Relaxed structures: Sr3CoIrO6

One point defect at a time was put into Sr3CoIrO6: Co vacancy; Sr-on-Co antisite. The perfect cell has 44 atoms. Its lattice was held, and the atoms relaxed.

Sr3CoIrO6 (R-3c), spin-polarized, relaxed in r2SCAN:
{"group": "R-3c", "cell": {"a": 9.619, "c": 11.011}, "sites": [["Co", "6a", 0, 0, 0.25], ["Ir", "6b", 0, 0, 0], ["O", "36f", 0.023, 0.1731, 0.8838], ["Sr", "18e", 0, 0.3663, 0.75]]}

Sr3CoIrO6 (R-3c), spin-polarized, relaxed in PBEsol:
{"group": "R-3c", "cell": {"a": 9.526, "c": 10.987}, "sites": [["Co", "6a", 0, 0, 0.25], ["Ir", "6b", 0, 0, 0], ["O", "36f", 0.0211, 0.1724, 0.8832], ["Sr", "18e", 0, 0.3658, 0.75]]}

A neutral Co vacancy in Sr3CoIrO6 (R-3c), 44-atom cell, spin-polarized, relaxed in r2SCAN:
{"group": "R32", "cell": {"a": 9.619, "c": 22.021}, "sites": [["Co", "3a", 0, 0, 0], ["Co", "6c", 0, 0, 0.2495], ["Ir", "6c", 0, 0, 0.1251], ["Ir", "6c", 0, 0, 0.3752], ["O", "18f", 0.0197, 0.1693, 0.6836], ["O", "18f", 0.0199, 0.8399, 0.4247], ["O", "18f", 0.0246, 0.1741, 0.1827], ["O", "18f", 0.0266, 0.8547, 0.9331], ["Sr", "9d", 0, 0.6384, 0], ["Sr", "9e", 0, 0.6426, 0.5], ["Sr", "18f", 0.0054, 0.3686, 0.2494]]}

A neutral Co vacancy in Sr3CoIrO6 (R-3c), 44-atom cell, spin-polarized, relaxed in PBEsol:
{"group": "R32", "cell": {"a": 9.526, "c": 21.973}, "sites": [["Co", "3a", 0, 0, 0], ["Co", "6c", 0, 0, 0.2504], ["Ir", "6c", 0, 0, 0.125], ["Ir", "6c", 0, 0, 0.3748], ["O", "18f", 0.0195, 0.1707, 0.6837], ["O", "18f", 0.0195, 0.839, 0.4249], ["O", "18f", 0.0233, 0.1731, 0.1831], ["O", "18f", 0.0256, 0.8538, 0.9332], ["Sr", "9d", 0, 0.6385, 0], ["Sr", "9e", 0, 0.6433, 0.5], ["Sr", "18f", 0.0053, 0.3682, 0.2495]]}

A neutral Sr-on-Co antisite in Sr3CoIrO6 (R-3c), 44-atom cell, spin-polarized, relaxed in r2SCAN:
{"group": "R32", "cell": {"a": 9.619, "c": 22.021}, "sites": [["Co", "3a", 0, 0, 0], ["Co", "6c", 0, 0, 0.2452], ["Ir", "6c", 0, 0, 0.125], ["Ir", "6c", 0, 0, 0.3706], ["O", "18f", 0.0213, 0.8353, 0.4248], ["O", "18f", 0.0226, 0.171, 0.6866], ["O", "18f", 0.0265, 0.8555, 0.9339], ["O", "18f", 0.027, 0.1781, 0.1819], ["Sr", "3b", 0, 0, 0.5], ["Sr", "9d", 0, 0.6369, 0], ["Sr", "9e", 0, 0.6299, 0.5], ["Sr", "18f", 0.0002, 0.3668, 0.252]]}

A neutral Sr-on-Co antisite in Sr3CoIrO6 (R-3c), 44-atom cell, spin-polarized, relaxed in PBEsol:
{"group": "R32", "cell": {"a": 9.526, "c": 21.973}, "sites": [["Co", "3a", 0, 0, 0], ["Co", "6c", 0, 0, 0.2467], ["Ir", "6c", 0, 0, 0.1245], ["Ir", "6c", 0, 0, 0.3708], ["O", "18f", 0.02, 0.8342, 0.425], ["O", "18f", 0.0209, 0.1714, 0.6864], ["O", "18f", 0.0248, 0.1761, 0.1822], ["O", "18f", 0.026, 0.8541, 0.9339], ["Sr", "3b", 0, 0, 0.5], ["Sr", "9d", 0, 0.6369, 0], ["Sr", "9e", 0, 0.6303, 0.5], ["Sr", "18f", 0.0002, 0.3663, 0.252]]}
